Relaxed structures: P42/mnm MgTa2O6(100) on P42/mnm TiO2(100)

1 cell of MgTa2O6(100) on 3 of TiO2(100), with [010] along [010]; the film is strained by −2.5% and −3.3% in the plane and +3.2% along its normal. The learned potential PET-MAD placed the film on the substrate, for up to three pairs of terminations. DFT then relaxed up to 6 Å on each side of the interface, with the rest of the substrate held and the rest of the film rigid, and the same atoms of each slab alone.

The interface (8 Mg, 96 O, 16 Ta and 24 Ti atoms), relaxed in r2SCAN+rVV10:
144
Lattice="0 4.5875 0 -8.8722 0 0 0 0 51.2" pbc="T T F"
O -5.917 1.715 6.89
O -2.959 1.715 6.89
O -0.002 1.715 6.89
Ti -7.397 2.211 7.865
Ti -4.44 2.211 7.865
Ti -1.482 2.211 7.865
O -8.87 3.413 8.647
O -5.912 3.413 8.647
O -2.955 3.413 8.647
O -7.392 1.005 9.234
O -4.435 1.005 9.234
O -1.478 1.005 9.234
Ti -5.925 4.555 10.107
Ti -2.967 4.555 10.107
Ti -0.01 4.555 10.107
O -7.394 3.74 11.002
O -4.437 3.74 11.002
O -1.479 3.74 11.002
O -5.914 1.45 11.516
O -2.957 1.45 11.516
O 0.001 1.45 11.516
Ti -7.394 2.294 12.421
Ti -4.436 2.294 12.421
Ti -1.479 2.294 12.421
O -5.915 3.192 13.319
O -2.957 3.192 13.319
O 0 3.192 13.319
O -7.394 0.898 13.816
O -4.436 0.898 13.816
O -1.479 0.898 13.816
Ti -5.915 0 14.714
Ti -2.957 0 14.714
Ti 0 0 14.714
O -7.394 3.689 15.612
O -4.436 3.689 15.612
O -1.479 3.689 15.612
O -5.915 1.396 16.11
O -2.957 1.396 16.11
O 0 1.396 16.11
Ti -7.394 2.294 17.008
Ti -4.436 2.294 17.008
Ti -1.479 2.294 17.008
O -5.915 3.192 17.906
O -2.957 3.192 17.906
O 0 3.192 17.906
O -7.394 0.898 18.404
O -4.436 0.898 18.404
O -1.479 0.898 18.404
Ti -5.915 0 19.302
Ti -2.957 0 19.302
Ti 0 0 19.302
O -7.393 3.688 20.195
O -4.437 3.688 20.195
O -1.479 3.692 20.198
O -5.915 1.393 20.69
O -2.955 1.392 20.702
O -0.004 1.392 20.701
Ti -7.416 2.277 21.573
Ti -4.416 2.277 21.571
Ti -1.48 2.335 21.627
O -8.863 3.196 22.48
O -5.915 3.196 22.479
O -2.967 3.196 22.481
O -7.378 0.907 22.992
O -4.452 0.907 22.992
O -1.478 0.921 23.007
Ti -5.913 4.584 23.769
Ti -2.916 0.006 23.942
Ti -0.039 0.006 23.941
O -7.385 3.663 24.781
O -4.445 3.663 24.781
O -1.479 3.709 24.752
O -8.811 1.332 25.316
O -3.019 1.333 25.315
O -5.915 1.336 25.36
Ta -7.434 2.311 26.247
Ta -4.396 2.309 26.248
Mg -1.479 2.296 26.242
O -5.915 3.223 27.123
O -8.821 3.287 27.185
O -3.01 3.287 27.186
O -7.442 0.991 27.743
O -4.387 0.99 27.744
O -1.48 0.96 27.818
Ta -8.848 0.019 28.682
Mg -5.915 0.004 28.672
Ta -2.982 0.016 28.685
O -1.478 3.647 29.54
O -7.445 3.614 29.617
O -4.383 3.614 29.622
O -8.823 1.319 30.175
O -3.008 1.318 30.177
O -5.913 1.357 30.244
Ta -7.414 2.306 31.108
Ta -4.414 2.302 31.113
Mg -1.478 2.304 31.109
O -5.917 3.229 32
O -8.818 3.275 32.055
O -3.009 3.269 32.062
O -7.445 0.974 32.584
O -4.382 0.981 32.596
O -1.482 0.937 32.651
Ta -8.85 0.013 33.536
Mg -5.914 0.008 33.541
Ta -2.978 0.009 33.542
O -1.473 3.673 34.429
O -7.445 3.633 34.487
O -4.382 3.634 34.493
O -8.817 1.345 35.013
O -3.008 1.334 35.023
O -5.908 1.383 35.076
Ta -7.414 2.306 35.967
Ta -4.414 2.302 35.972
Mg -1.478 2.304 35.968
O -5.917 3.229 36.858
O -8.818 3.275 36.914
O -3.009 3.269 36.921
O -7.445 0.974 37.443
O -1.482 0.937 37.509
O -4.382 0.981 37.454
Ta -8.85 0.013 38.395
Mg -5.914 0.008 38.399
Ta -2.978 0.009 38.4
O -7.449 3.63 39.322
O -4.382 3.629 39.325
O -1.477 3.658 39.27
O -8.822 1.329 39.907
O -3.006 1.325 39.913
O -5.913 1.361 39.96
Ta -7.398 2.299 40.825
Ta -4.433 2.296 40.826
Mg -1.478 2.259 40.869
O -5.915 3.316 41.667
O -8.838 3.351 41.711
O -2.991 3.351 41.711
O -7.474 1.141 42.356
O -4.355 1.143 42.361
O -1.478 1.187 42.645
Ta -8.857 4.498 43.206
Ta -2.976 4.495 43.208
Mg -5.918 0.079 43.315
O -1.481 3.776 44.174
O -7.506 4.107 44.328
O -4.33 4.099 44.326

The strained slab of P42/mnm MgTa2O6(100) alone (8 Mg, 48 O and 16 Ta atoms), relaxed in r2SCAN+rVV10:
72
Lattice="0 4.5875 0 -8.8722 0 0 0 0 33.6" pbc="T T F"
O -8.767 1.776 7.242
O -3.059 1.774 7.243
O -5.913 1.486 7.373
Ta -7.409 2.204 8.341
Ta -4.417 2.203 8.341
Mg -1.477 2.365 8.25
O -5.913 3.482 8.915
O -8.789 3.446 9.182
O -3.038 3.446 9.183
O -7.426 1.068 9.842
O -4.4 1.068 9.843
O -1.478 1.03 9.898
Ta -8.865 0.005 10.724
Ta -2.963 0.002 10.726
Mg -5.913 4.559 10.683
O -7.441 3.618 11.642
O -4.384 3.618 11.647
O -1.477 3.646 11.58
O -8.816 1.329 12.229
O -3.01 1.329 12.231
O -5.912 1.359 12.285
Ta -7.413 2.306 13.154
Ta -4.412 2.301 13.159
Mg -1.476 2.304 13.154
O -5.916 3.229 14.045
O -8.816 3.274 14.101
O -3.007 3.269 14.107
O -7.444 0.973 14.63
O -4.381 0.981 14.641
O -1.48 0.936 14.696
Ta -8.848 0.012 15.582
Mg -5.912 0.008 15.586
Ta -2.976 0.009 15.587
O -7.443 3.632 16.532
O -4.38 3.633 16.538
O -1.471 3.673 16.474
O -8.815 1.344 17.058
O -3.007 1.334 17.068
O -5.906 1.383 17.121
Ta -7.413 2.306 18.012
Ta -4.412 2.301 18.017
Mg -1.476 2.304 18.013
O -5.916 3.229 18.904
O -8.816 3.274 18.959
O -3.007 3.269 18.966
O -7.444 0.973 19.488
O -4.381 0.981 19.5
O -1.48 0.936 19.555
Ta -8.848 0.012 20.44
Mg -5.912 0.008 20.444
Ta -2.976 0.009 20.446
O -1.475 3.658 21.315
O -7.448 3.63 21.367
O -4.38 3.628 21.37
O -8.821 1.329 21.952
O -3.004 1.325 21.958
O -5.912 1.361 22.005
Ta -7.396 2.298 22.87
Ta -4.431 2.295 22.872
Mg -1.477 2.258 22.914
O -5.913 3.316 23.712
O -8.836 3.35 23.756
O -2.99 3.351 23.756
O -7.473 1.141 24.401
O -4.354 1.143 24.407
O -1.476 1.186 24.691
Ta -8.856 4.498 25.252
Ta -2.974 4.494 25.253
Mg -5.916 0.079 25.36
O -1.479 3.776 26.22
O -7.504 4.106 26.373
O -4.329 4.098 26.371
